Relaxed structures: I4/m XeIF7(110) on Fd-3m Si(100)

1 cell of XeIF7(110) on 4 of Si(100), with [1-1-1] along [011]; the film is strained by +3.6% and +3.1% in the plane and −0.6% along its normal. The learned potential PET-MAD placed the film on the substrate, for up to three pairs of terminations. DFT then relaxed up to 6 Å on each side of the interface, with the rest of the substrate held and the rest of the film rigid, and the same atoms of each slab alone.

The interface (56 F, 8 H, 8 I, 68 Si and 8 Xe atoms), relaxed in r2SCAN+rVV10:
148
Lattice="7.6806 0 0 0 7.6806 0 0 0 60.48" pbc="T T F"
H 1.923 1.66 6.754
H 5.763 1.66 6.754
H 1.923 5.5 6.754
H 5.763 5.5 6.754
H 1.915 3.691 7.904
H 5.755 3.691 7.904
H 1.915 7.531 7.904
H 5.755 7.531 7.904
Si 1.92 2.223 8.127
Si 5.76 2.223 8.127
Si 1.92 6.063 8.127
Si 5.76 6.063 8.127
Si 3.839 1.895 9.419
Si 7.679 1.895 9.419
Si 3.839 5.736 9.419
Si 7.679 5.736 9.419
Si 0 3.818 10.775
Si 3.841 3.818 10.775
Si 0 7.658 10.775
Si 3.841 7.658 10.775
Si 1.92 0.002 12.131
Si 5.76 0.002 12.131
Si 1.92 3.842 12.131
Si 5.76 3.842 12.131
Si 1.92 1.92 13.486
Si 5.76 1.92 13.486
Si 1.92 5.76 13.486
Si 5.76 5.76 13.486
Si 0 1.92 14.843
Si 3.84 1.92 14.843
Si 0 5.76 14.843
Si 3.84 5.76 14.843
Si 0 0 16.201
Si 3.84 0 16.201
Si 0 3.84 16.201
Si 3.84 3.84 16.201
Si 1.92 0 17.559
Si 5.76 0 17.559
Si 1.92 3.84 17.559
Si 5.76 3.84 17.559
Si 1.92 1.92 18.917
Si 5.76 1.92 18.917
Si 1.92 5.76 18.917
Si 5.76 5.76 18.917
Si 0 1.92 20.274
Si 3.84 1.92 20.274
Si 0 5.76 20.274
Si 3.84 5.76 20.274
Si 0 0 21.632
Si 3.84 0 21.632
Si 0 3.84 21.632
Si 3.84 3.84 21.632
Si 1.92 0 22.99
Si 5.76 0 22.99
Si 1.92 3.84 22.99
Si 5.76 3.84 22.99
Si 1.92 1.92 24.348
Si 5.76 1.92 24.348
Si 1.92 5.76 24.348
Si 5.76 5.76 24.348
Si 3.844 1.89 25.663
Si 0 5.796 25.67
Si 7.676 1.91 25.752
Si 3.843 5.772 25.757
Si 3.851 3.76 27.028
Si 7.673 3.915 27.025
Si 3.858 0.066 27.129
Si 7.676 7.629 27.132
Si 1.917 3.823 28.369
Si 5.767 3.841 28.4
Si 1.924 0.034 28.513
Si 5.768 0.001 28.556
Si 2.631 5.719 29.557
Si 1.237 1.985 29.692
Si 6.455 1.978 29.68
Si 5.046 5.704 29.664
F 2.118 5.547 31.106
F 1.789 2.236 31.184
F 5.937 2.17 31.185
F 5.373 5.443 31.21
F 3.897 0.056 31.459
I 0.316 7.068 31.999
F 6.753 0.437 33.02
Xe 3.75 0.161 33.481
F 6.44 4.911 33.836
Xe 0.272 3.705 34.248
F 1.858 2.48 34.704
F 4.767 2.763 34.925
F 0.99 6.696 34.968
F 3.531 0.284 35.492
F 3.456 4.92 35.615
F 7.284 1.126 35.7
I 4.004 3.362 36.557
F 5.61 4.268 36.618
I 0.781 7.636 36.613
F 6.91 6.642 36.67
F 1.187 3.1 37.36
F 5.06 2.049 37.462
F 1.397 6.045 37.488
F 0.064 0.648 38.221
F 3.786 4.368 38.183
F 2.819 0.892 38.432
Xe 0.477 3.544 39.208
Xe 4.291 7.403 39.207
F 5.772 6.245 39.99
F 4.89 2.789 40.231
F 0.89 6.508 40.179
F 7.287 1.141 40.922
F 3.555 5.078 40.935
F 7.431 3.992 41.051
F 1.789 0.389 41.802
F 3.012 2.924 41.827
I 4.665 3.8 41.82
I 0.136 7.206 41.793
F 5.027 6.94 42.571
F 5.237 2.204 42.699
F 1.22 5.89 42.673
F 7.626 0.527 43.394
F 3.904 4.488 43.432
F 6.659 4.732 43.642
Xe 0.451 3.563 44.418
Xe 4.318 7.385 44.419
F 1.932 2.404 45.201
F 4.73 2.667 45.39
F 1.05 6.63 45.441
F 7.395 1.238 46.145
F 3.447 4.982 46.133
F 3.591 0.152 46.262
F 5.661 4.382 46.899
I 0.903 0.034 47.035
I 4.082 3.4 47.029
F 7.028 6.695 47.169
F 1.339 3.265 47.776
F 5.3 2.221 47.931
F 1.633 6.24 48.035
F 0.203 0.687 48.702
F 3.937 4.38 48.668
F 2.954 1.078 48.779
Xe 0.515 3.728 49.582
Xe 4.284 7.433 49.574
F 5.587 6.149 50.408
F 4.813 2.666 50.822
F 7.396 4.164 51.373
F 3.156 4.789 51.358
I 4.696 3.992 52.219
F 3.385 2.837 52.832
F 5.8 2.897 53.311
F 4.234 4.975 53.784

The strained slab of I4/m XeIF7(110) alone (56 F, 8 I and 8 Xe atoms), relaxed in r2SCAN+rVV10:
72
Lattice="7.6806 0 0 0 7.6806 0 0 0 38.4" pbc="T T F"
F 0.678 6.092 7.165
F 6.772 0.467 7.662
F 1.443 0.456 8.295
I 0.095 6.966 8.738
F 5.059 6.838 9.604
F 1.561 6.137 9.661
F 7.594 0.525 10.19
F 6.891 4.864 10.661
Xe 4.304 7.312 11.395
Xe 0.503 3.558 11.454
F 1.848 2.235 12.226
F 4.632 2.658 12.322
F 0.901 6.606 12.36
F 3.262 4.786 13.006
F 7.188 1.049 13.077
F 3.519 0.1 13.212
F 5.502 4.256 13.884
I 3.933 3.286 13.976
I 0.741 7.593 13.979
F 6.874 6.589 14.124
F 1.2 3.091 14.747
F 5.074 2.04 14.848
F 1.41 6.036 14.874
F 0.078 0.639 15.608
F 3.799 4.359 15.569
F 2.833 0.883 15.818
Xe 0.491 3.535 16.595
Xe 4.305 7.394 16.594
F 5.786 6.236 17.377
F 4.904 2.78 17.617
F 0.903 6.499 17.565
F 7.3 1.133 18.308
F 3.568 5.069 18.321
F 7.445 3.983 18.438
F 1.803 0.38 19.188
F 3.026 2.915 19.213
I 4.679 3.791 19.206
I 0.15 7.197 19.179
F 5.04 6.931 19.957
F 5.25 2.196 20.085
F 1.233 5.881 20.059
F 7.64 0.518 20.78
F 3.918 4.479 20.818
F 6.673 4.723 21.029
Xe 0.464 3.554 21.804
Xe 4.331 7.376 21.805
F 1.945 2.395 22.587
F 4.744 2.659 22.776
F 1.063 6.621 22.828
F 7.409 1.229 23.532
F 3.46 4.973 23.519
F 3.604 0.143 23.648
F 5.675 4.373 24.285
I 0.916 0.025 24.421
I 4.096 3.391 24.416
F 7.041 6.687 24.555
F 1.352 3.257 25.162
F 5.314 2.212 25.317
F 1.646 6.231 25.421
F 0.216 0.678 26.088
F 3.95 4.371 26.055
F 2.967 1.069 26.166
Xe 0.529 3.719 26.968
Xe 4.297 7.425 26.96
F 5.6 6.14 27.795
F 4.827 2.657 28.208
F 3.17 4.78 28.744
F 7.409 4.155 28.759
I 4.71 3.983 29.605
F 3.398 2.828 30.218
F 5.814 2.888 30.697
F 4.248 4.966 31.171
